Relaxed point defects in Rh2Ac5O12 (C2/m)

Each is one defect in a periodic cell, named by the atoms that it adds and removes. Nearby atoms may have rearranged, and its site needn't be the most stable one. Unless it was free, the lattice is the bulk crystal's, which may come from another functional.

One O vacancy (Ac15O35Rh6, net moment 7 μB), relaxed in r2SCAN:
56
Lattice="-4.2921 3.1131 -7.6404 2.3518 -6.2262 -7.6396 -13.2879 0 -0.0016" pbc="T T T"
O -2.22 -3.083 -14.051
Ac -11.41 -3.193 -14.016
O -8.969 -3.155 -14.023
Ac -6.877 -3.118 -12.617
O -11.725 -1.521 -12.194
O -4.975 -1.553 -12.06
Ac -3.124 -3.097 -11.425
O -7.875 -4.664 -10.864
O -7.893 -1.54 -10.862
O -1.228 -4.624 -10.849
O -14.542 -1.544 -10.837
Ac -12.612 -3.069 -10.353
Ac -5.946 0.039 -10.334
Ac -7.944 -3.04 -8.975
O -10.511 -3.224 -8.858
O -3.951 -3.145 -8.855
O -10.516 -0.072 -8.86
O -3.885 -0.029 -8.879
Ac -14.631 -0.004 -8.831
O 0.4 -4.599 -8.272
O -6.176 -1.492 -8.262
O -6.264 -4.726 -8.171
O -12.82 -1.626 -8.227
O -6.18 1.522 -8.21
O -12.793 1.581 -8.229
Rh -11.09 -4.754 -7.688
Rh -4.31 -4.648 -7.626
Rh -10.91 -1.585 -7.65
Rh -4.296 -1.604 -7.641
Rh -10.913 1.462 -7.63
Rh -4.268 1.575 -7.647
O -2.416 -4.726 -7.06
O -9.025 1.581 -7.064
O -9.007 -1.764 -7.037
O -2.418 -1.498 -7.039
O -15.66 1.55 -7.031
O -11.35 -3.152 -6.415
O -4.684 -3.105 -6.412
Ac -0.612 -3.085 -6.39
O -11.266 -0.044 -6.417
Ac -7.225 -0.018 -6.409
O -4.684 0.008 -6.414
Ac -9.335 -3.03 -4.863
Ac -2.629 0.026 -4.942
O -7.358 -1.568 -4.39
O -0.692 -1.509 -4.423
O -13.933 1.572 -4.42
O -7.309 1.57 -4.427
Ac -5.479 -3.099 -3.864
Ac -12.105 0.016 -3.802
O -3.634 -1.567 -3.245
O -10.233 -1.533 -3.195
Ac -8.293 0.026 -2.671
Ac -3.741 -0.027 -1.254
O -12.896 -0.031 -1.233
O -6.255 -0.03 -1.215
